Relaxed structures: Fm-3m Ag(110) on Pnma SrGd2O4(001)

6 cells of Ag(110) on 2 of SrGd2O4(001), with [1-1-1] along [010]; the film is strained by +0.5% and −2.4% in the plane and +1.0% along its normal. The learned potential PET-MAD placed the film on the substrate, for up to three pairs of terminations. DFT then relaxed up to 6 Å on each side of the interface, with the rest of the substrate held and the rest of the film rigid, and the same atoms of each slab alone.

The interface (Ag48Gd32O64Sr16), relaxed in r2SCAN+rVV10:
160
Lattice="6.9009 0 0 0 10.0542 0 0 0 48" pbc="T T F"
O 0.864 5.298 6.716
O 4.314 5.298 6.716
O 2.588 2.175 7.345
O 6.039 2.175 7.345
Sr 0.863 7.497 7.475
Sr 4.314 7.497 7.475
Gd 2.589 4.376 7.641
Gd 6.039 4.376 7.641
Gd 0.863 0.983 7.841
Gd 4.314 0.983 7.841
O 2.588 9.358 7.937
O 6.038 9.358 7.937
O 2.588 6.479 8.959
O 6.039 6.479 8.959
O 0.862 3.813 9.326
O 4.312 3.813 9.326
O 0.863 0.709 9.976
O 4.313 0.709 9.976
Gd 0.862 5.779 10.407
Gd 4.313 5.779 10.407
Gd 2.588 9.222 10.362
Gd 6.038 9.222 10.362
Sr 2.587 2.591 10.742
Sr 6.037 2.591 10.742
O 0.863 7.955 11.17
O 4.313 7.955 11.17
O 2.588 5.135 11.607
O 6.038 5.135 11.607
O 2.588 0.107 12.404
O 6.038 0.107 12.404
O 0.863 2.873 12.85
O 4.313 2.873 12.85
Sr 2.588 7.541 13.211
Sr 6.038 7.541 13.211
Gd 0.863 0.748 13.653
Gd 4.313 0.748 13.653
Gd 2.588 4.195 13.675
Gd 6.038 4.195 13.675
O 0.863 5.755 14.05
O 4.313 5.755 14.05
O 0.863 8.743 14.785
O 4.313 8.743 14.785
O 2.588 1.311 15.217
O 6.038 1.311 15.217
O 2.588 4.299 15.952
O 6.038 4.299 15.952
Gd 0.863 5.859 16.327
Gd 4.313 5.859 16.327
Gd 2.588 9.307 16.349
Gd 6.038 9.307 16.349
Sr 0.863 2.513 16.791
Sr 4.313 2.513 16.791
O 2.588 7.181 17.152
O 6.038 7.181 17.152
O 0.863 9.947 17.598
O 4.313 9.947 17.598
O 0.863 4.92 18.395
O 4.313 4.92 18.395
O 2.588 2.154 18.84
O 6.038 2.154 18.84
Sr 0.863 7.54 19.201
Sr 4.313 7.54 19.201
Gd 2.588 4.28 19.643
Gd 6.038 4.28 19.643
Gd 0.863 0.832 19.665
Gd 4.313 0.832 19.665
O 2.588 9.326 20.041
O 6.038 9.326 20.041
O 2.588 6.338 20.775
O 6.038 6.338 20.775
O 0.863 3.716 21.208
O 4.313 3.716 21.208
O 0.863 0.728 21.942
O 4.313 0.728 21.942
Gd 0.863 5.775 22.339
Gd 4.313 5.775 22.339
Gd 2.588 9.222 22.318
Gd 6.038 9.222 22.318
Sr 2.588 2.514 22.782
Sr 6.038 2.514 22.782
O 0.863 7.9 23.142
O 4.313 7.9 23.142
O 2.588 5.135 23.588
O 6.038 5.135 23.588
O 6.045 0.137 24.334
O 2.586 0.157 24.32
O 0.865 2.906 24.814
O 4.317 2.914 24.799
Sr 2.598 7.549 25.197
Sr 6.032 7.538 25.226
Gd 0.867 0.75 25.571
Gd 4.313 0.752 25.559
Gd 2.598 4.179 25.657
Gd 6.037 4.176 25.655
O 0.872 5.758 26.03
O 4.311 5.743 26.108
O 0.892 8.788 26.68
O 4.293 8.819 26.671
O 2.597 1.372 27.102
O 6.034 1.372 27.082
O 2.574 4.258 27.982
O 6.066 4.253 27.983
Gd 0.875 5.906 28.224
Gd 4.328 5.836 28.346
Gd 2.587 9.33 28.301
Gd 6.045 9.309 28.256
Sr 4.322 2.397 28.623
Sr 0.861 2.481 28.598
O 6.038 7.148 28.652
O 2.6 7.16 28.858
O 0.848 0.192 29.329
O 4.333 0.117 29.38
Ag 2.298 7.315 31.202
Ag 6.846 5.676 31.302
Ag 4.603 9.076 31.306
Ag 0.087 0.663 31.356
Ag 4.587 4.077 31.361
Ag 2.382 2.389 31.454
Ag 4.667 1.516 32.724
Ag 0.009 3.19 32.668
Ag 2.273 4.898 32.678
Ag 4.591 6.58 32.679
Ag 0.027 8.184 32.671
Ag 2.346 9.855 32.742
Ag 2.307 7.364 34.143
Ag 0.038 0.668 34.173
Ag 2.325 2.349 34.236
Ag 4.6 4.046 34.213
Ag 6.892 5.687 34.193
Ag 4.644 9.041 34.158
Ag 4.629 1.499 35.633
Ag 0.011 3.19 35.614
Ag 2.305 4.867 35.609
Ag 4.607 6.543 35.626
Ag 0.022 8.199 35.632
Ag 2.328 9.875 35.637
Ag 0.017 0.669 37.094
Ag 2.318 2.345 37.094
Ag 4.618 4.021 37.094
Ag 0.017 5.697 37.094
Ag 2.318 7.372 37.094
Ag 4.618 9.048 37.094
Ag 4.621 1.512 38.535
Ag 0.02 3.188 38.535
Ag 2.32 4.864 38.535
Ag 4.621 6.539 38.535
Ag 0.02 8.215 38.535
Ag 2.32 9.891 38.535
Ag 0.016 0.672 40.036
Ag 2.317 2.348 40.036
Ag 4.617 4.023 40.036
Ag 0.016 5.699 40.036
Ag 2.317 7.375 40.036
Ag 4.617 9.05 40.036
Ag 4.616 1.51 41.382
Ag 0.015 3.186 41.382
Ag 2.315 4.861 41.382
Ag 4.616 6.537 41.382
Ag 0.015 8.213 41.382
Ag 2.315 9.889 41.382

The strained slab of Fm-3m Ag(110) alone (Ag48), relaxed in r2SCAN+rVV10:
48
Lattice="6.9009 0 0 0 10.0542 0 0 0 24" pbc="T T F"
Ag 0.029 0.659 6.98
Ag 2.33 2.33 6.98
Ag 4.628 4.01 6.981
Ag 0.028 5.687 6.978
Ag 2.328 7.366 6.977
Ag 4.627 9.043 6.978
Ag 4.631 1.497 8.332
Ag 0.03 3.173 8.327
Ag 2.329 4.849 8.328
Ag 4.629 6.526 8.325
Ag 0.027 8.199 8.325
Ag 2.329 9.875 8.333
Ag 0.03 0.658 9.837
Ag 2.33 2.335 9.835
Ag 4.629 4.01 9.834
Ag 0.028 5.686 9.833
Ag 2.329 7.36 9.835
Ag 4.631 9.035 9.837
Ag 4.628 1.494 11.272
Ag 0.027 3.17 11.272
Ag 2.327 4.845 11.273
Ag 4.628 6.52 11.273
Ag 0.028 8.196 11.273
Ag 2.329 9.871 11.274
Ag 0.027 0.654 12.735
Ag 2.327 2.33 12.735
Ag 4.627 4.005 12.735
Ag 0.027 5.681 12.735
Ag 2.327 7.357 12.735
Ag 4.627 9.033 12.735
Ag 4.63 1.497 14.176
Ag 0.029 3.172 14.176
Ag 2.329 4.848 14.176
Ag 4.63 6.524 14.176
Ag 0.029 8.199 14.176
Ag 2.329 9.875 14.176
Ag 0.025 0.656 15.677
Ag 2.326 2.332 15.677
Ag 4.626 4.008 15.677
Ag 0.025 5.683 15.677
Ag 2.326 7.359 15.677
Ag 4.626 9.035 15.677
Ag 4.625 1.495 17.023
Ag 0.024 3.17 17.023
Ag 2.325 4.846 17.023
Ag 4.625 6.522 17.023
Ag 0.024 8.197 17.023
Ag 2.325 9.873 17.023
